Relaxed structures: HgIn4P4S

In HgIn4P4S, every P atom was replaced by As or Sb. Each began in the structure of HgIn4P4S, and the atoms and the lattice relaxed within its symmetry.

HgIn4P4S (R3m), relaxed in optB88-vdW (CP2K):
{"group": "R3m", "cell": {"a": 4.231, "c": 51.928}, "sites": [["Hg", "3a", 0, 0, 0.0003], ["In", "3a", 0, 0, 0.2024], ["In", "3a", 0, 0, 0.4031], ["In", "3a", 0, 0, 0.6023], ["In", "3a", 0, 0, 0.8026], ["P", "3a", 0, 0, 0.1524], ["P", "3a", 0, 0, 0.5522], ["P", "3a", 0, 0, 0.7526], ["P", "3a", 0, 0, 0.9517], ["S", "3a", 0, 0, 0.3546]]}

HgIn4As4S (R3m), relaxed in optB88-vdW (CP2K):
{"group": "R3m", "cell": {"a": 4.38, "c": 53.392}, "sites": [["As", "3a", 0, 0, 0.0469], ["As", "3a", 0, 0, 0.2488], ["As", "3a", 0, 0, 0.4473], ["As", "3a", 0, 0, 0.8481], ["Hg", "3a", 0, 0, 0.9976], ["In", "3a", 0, 0, 0.1983], ["In", "3a", 0, 0, 0.3967], ["In", "3a", 0, 0, 0.5986], ["In", "3a", 0, 0, 0.7976], ["S", "3a", 0, 0, 0.6459]]}

HgIn4Sb4S (R3m), relaxed in optB88-vdW (CP2K):
{"group": "R3m", "cell": {"a": 4.662, "c": 56.113}, "sites": [["Hg", "3a", 0, 0, 0.9943], ["In", "3a", 0, 0, 0.1998], ["In", "3a", 0, 0, 0.395], ["In", "3a", 0, 0, 0.6016], ["In", "3a", 0, 0, 0.7975], ["S", "3a", 0, 0, 0.6467], ["Sb", "3a", 0, 0, 0.0445], ["Sb", "3a", 0, 0, 0.2511], ["Sb", "3a", 0, 0, 0.4465], ["Sb", "3a", 0, 0, 0.8488]]}

HgIn4As4S (R3m), held on the lattice of HgIn4P4S, relaxed in r2SCAN (our DFT code):
{"group": "R3m", "cell": {"a": 4.176, "c": 51.28}, "sites": [["As", "3a", 0, 0, 0.0469], ["As", "3a", 0, 0, 0.2485], ["As", "3a", 0, 0, 0.4473], ["As", "3a", 0, 0, 0.8479], ["Hg", "3a", 0, 0, 0.9979], ["In", "3a", 0, 0, 0.1982], ["In", "3a", 0, 0, 0.3969], ["In", "3a", 0, 0, 0.5985], ["In", "3a", 0, 0, 0.7976], ["S", "3a", 0, 0, 0.6461]]}

HgIn4As4S (R3m), held on the lattice of HgIn4P4S, relaxed in PBEsol (our DFT code):
{"group": "R3m", "cell": {"a": 4.155, "c": 50.937}, "sites": [["As", "3a", 0, 0, 0.0466], ["As", "3a", 0, 0, 0.2488], ["As", "3a", 0, 0, 0.4472], ["As", "3a", 0, 0, 0.848], ["Hg", "3a", 0, 0, 0.9973], ["In", "3a", 0, 0, 0.1984], ["In", "3a", 0, 0, 0.3967], ["In", "3a", 0, 0, 0.5988], ["In", "3a", 0, 0, 0.7976], ["S", "3a", 0, 0, 0.6466]]}

HgIn4As4S (R3m), held on the lattice of HgIn4P4S, relaxed in optB88-vdW (CP2K):
{"group": "R3m", "cell": {"a": 4.231, "c": 51.93}, "sites": [["As", "3a", 0, 0, 0.152], ["As", "3a", 0, 0, 0.5528], ["As", "3a", 0, 0, 0.7513], ["As", "3a", 0, 0, 0.9532], ["Hg", "3a", 0, 0, 0.0026], ["In", "3a", 0, 0, 0.2024], ["In", "3a", 0, 0, 0.4014], ["In", "3a", 0, 0, 0.6032], ["In", "3a", 0, 0, 0.8016], ["S", "3a", 0, 0, 0.3538]]}
